Relaxed crystal structures

KHf3N4 (R-3m), relaxed in r2SCAN+rVV10:
{"group": "R-3m", "cell": {"a": 3.229, "c": 34.919}, "sites": [["Hf", "3a", 0, 0, 0], ["Hf", "6c", 0, 0, 0.2554], ["K", "3b", 0, 0, 0.5], ["N", "6c", 0, 0, 0.1061], ["N", "6c", 0, 0, 0.3701]]}

CsTi9N12 (C2/m), relaxed in r2SCAN+rVV10:
{"group": "C2/m", "cell": {"a": 5.21, "b": 9.023, "c": 12.371, "beta": 98.09}, "sites": [["Cs", "2d", 0, 0.5, 0.5], ["Ti", "2a", 0, 0, 0], ["Ti", "4g", 0, 0.3336, 0], ["Ti", "4i", 0.7398, 0, 0.2145], ["Ti", "8j", 0.7378, 0.3327, 0.2144], ["N", "4i", 0.3651, 0, 0.0947], ["N", "8j", 0.3651, 0.3334, 0.0954], ["N", "4i", 0.0953, 0, 0.281], ["N", "8j", 0.0933, 0.3339, 0.2811]]}

BaHf6N8 (P2/m), relaxed in r2SCAN+rVV10:
{"group": "P2/m", "cell": {"a": 5.545, "b": 3.244, "c": 11.87, "beta": 99.89}, "sites": [["Ba", "1g", 0.5, 0, 0.5], ["Hf", "1a", 0, 0, 0], ["Hf", "1e", 0.5, 0.5, 0], ["Hf", "2m", 0.7565, 0, 0.2373], ["Hf", "2n", 0.2477, 0.5, 0.2293], ["N", "2m", 0.3767, 0, 0.1087], ["N", "2n", 0.8714, 0.5, 0.1108], ["N", "2m", 0.1223, 0, 0.3133], ["N", "2n", 0.6119, 0.5, 0.3197]]}

BaHf9N12 (C2/m), relaxed in r2SCAN+rVV10:
{"group": "C2/m", "cell": {"a": 5.575, "b": 9.656, "c": 11.971, "beta": 98.93}, "sites": [["Ba", "2d", 0, 0.5, 0.5], ["Hf", "2a", 0, 0, 0], ["Hf", "4g", 0, 0.3339, 0], ["Hf", "4i", 0.749, 0, 0.2343], ["Hf", "8j", 0.7426, 0.3312, 0.2343], ["N", "4i", 0.3686, 0, 0.1058], ["N", "8j", 0.3693, 0.3333, 0.1076], ["N", "4i", 0.1101, 0, 0.3112], ["N", "8j", 0.1006, 0.3365, 0.3112]]}

CsW6N9 (P-62m), relaxed in r2SCAN:
{"group": "P-62m", "cell": {"a": 5.001, "c": 10.423}, "sites": [["Cs", "1b", 0, 0, 0.5], ["W", "6i", 0.3331, 0, 0.1391], ["N", "3f", 0.6668, 0, 0], ["N", "6i", 0.6664, 0, 0.249]]}

BaW4N6 (Pmm2), relaxed in r2SCAN:
{"group": "Pmm2", "cell": {"a": 5.768, "b": 9.555, "c": 5.015}, "sites": [["Ba", "1b", 0, 0.5, 0.69], ["Ba", "1d", 0.5, 0.5, 0.2685], ["W", "2g", 0, 0.1501, 0.3163], ["W", "2h", 0.5, 0.1477, 0.3159], ["W", "4i", 0.2501, 0.1494, 0.8165], ["N", "1a", 0, 0, -0.0162], ["N", "1c", 0.5, 0, -0.0189], ["N", "2e", 0.2488, 0, 0.4836], ["N", "2g", 0, 0.2759, -0.0111], ["N", "2h", 0.5, 0.2743, -0.0187], ["N", "4i", 0.2513, 0.2771, 0.4846]]}

BaMo4N6 (Pmm2), relaxed in r2SCAN:
{"group": "Pmm2", "cell": {"a": 5.793, "b": 9.508, "c": 4.977}, "sites": [["Ba", "1b", 0, 0.5, 0.69], ["Ba", "1d", 0.5, 0.5, 0.2706], ["Mo", "2g", 0, 0.1493, 0.3251], ["Mo", "2h", 0.5, 0.1473, 0.3246], ["Mo", "4i", 0.25, 0.1489, 0.8252], ["N", "1a", 0, 0, 0.9941], ["N", "1c", 0.5, 0, 0.9902], ["N", "2e", 0.2489, 0, 0.493], ["N", "2g", 0, 0.2756, 0.9914], ["N", "2h", 0.5, 0.2737, 0.9825], ["N", "4i", 0.2518, 0.2771, 0.4867]]}

BaW4N6 (Pmm2), relaxed in r2SCAN+rVV10:
{"group": "Pmm2", "cell": {"a": 5.753, "b": 9.528, "c": 5.004}, "sites": [["Ba", "1b", 0, 0.5, 0.69], ["Ba", "1d", 0.5, 0.5, 0.2699], ["W", "2g", 0, 0.1503, 0.3172], ["W", "2h", 0.5, 0.1479, 0.3167], ["W", "4i", 0.2501, 0.1497, 0.8173], ["N", "1a", 0, 0, 0.9847], ["N", "1c", 0.5, 0, 0.9818], ["N", "2e", 0.2487, 0, 0.4845], ["N", "2g", 0, 0.2768, 0.9902], ["N", "2h", 0.5, 0.275, 0.9818], ["N", "4i", 0.2514, 0.2777, 0.4855]]}

BaHf6N8 (P2/c), relaxed in r2SCAN+rVV10:
{"group": "P2/c", "cell": {"a": 11.968, "b": 6.425, "c": 5.573, "beta": 99.89}, "sites": [["Ba", "2f", 0.5, 0.795, 0.25], ["Hf", "2e", 0, 0.1256, 0.25], ["Hf", "2e", 0, 0.6247, 0.25], ["Hf", "4g", 0.2338, 0.8741, 0.5079], ["Hf", "4g", 0.2291, 0.3777, 0.4974], ["N", "4g", 0.1085, 0.877, 0.123], ["N", "4g", 0.1099, 0.373, 0.1242], ["N", "4g", 0.3178, 0.8782, 0.8716], ["N", "4g", 0.3114, 0.3742, 0.8619]]}

BaHf6N8 (Pmm2), relaxed in r2SCAN+rVV10:
{"group": "Pmm2", "cell": {"a": 6.385, "b": 11.929, "c": 5.53}, "sites": [["Ba", "1b", 0, 0.5, 0.3], ["Ba", "1d", 0.5, 0.5, 0.7151], ["Hf", "1a", 0, 0, -0.0067], ["Hf", "1c", 0.5, 0, -0.0043], ["Hf", "2e", 0.2469, 0, 0.4918], ["N", "2g", 0, 0.1156, 0.3263], ["N", "2h", 0.5, 0.1151, 0.324], ["N", "4i", 0.2482, 0.115, 0.8251], ["Hf", "2g", 0, 0.239, 0.6626], ["Hf", "2h", 0.5, 0.225, 0.6572], ["Hf", "4i", 0.2516, 0.2365, 0.159], ["N", "2g", 0, 0.3187, -0.0021], ["N", "2h", 0.5, 0.3133, -0.0143], ["N", "4i", 0.2516, 0.3189, 0.493]]}

KHf3N4 (R-3m), relaxed in r2SCAN+rVV10:
{"group": "R-3m", "cell": {"a": 3.236, "c": 69.616}, "sites": [["K", "6c", 0, 0, 0.0648], ["Hf", "6c", 0, 0, 0.1845], ["Hf", "6c", 0, 0, 0.313], ["Hf", "6c", 0, 0, 0.4426], ["N", "3a", 0, 0, 0], ["N", "3b", 0, 0, 0.5], ["N", "6c", 0, 0, 0.1296], ["N", "6c", 0, 0, 0.2381], ["N", "6c", 0, 0, 0.3676]]}

KHf3N4 (P63/mmc), relaxed in r2SCAN+rVV10:
{"group": "P6_3/mmc", "cell": {"a": 3.232, "c": 46.756}, "sites": [["N", "2a", 0, 0, 0], ["Hf", "4f", "1/3", "2/3", 0.0303], ["N", "4f", "2/3", "1/3", 0.0512], ["K", "4e", 0, 0, 0.0964], ["N", "4f", "1/3", "2/3", 0.1418], ["Hf", "4f", "2/3", "1/3", 0.1627], ["N", "4e", 0, 0, 0.1935], ["Hf", "4f", "1/3", "2/3", 0.2205], ["N", "2d", "2/3", "1/3", 0.25]]}
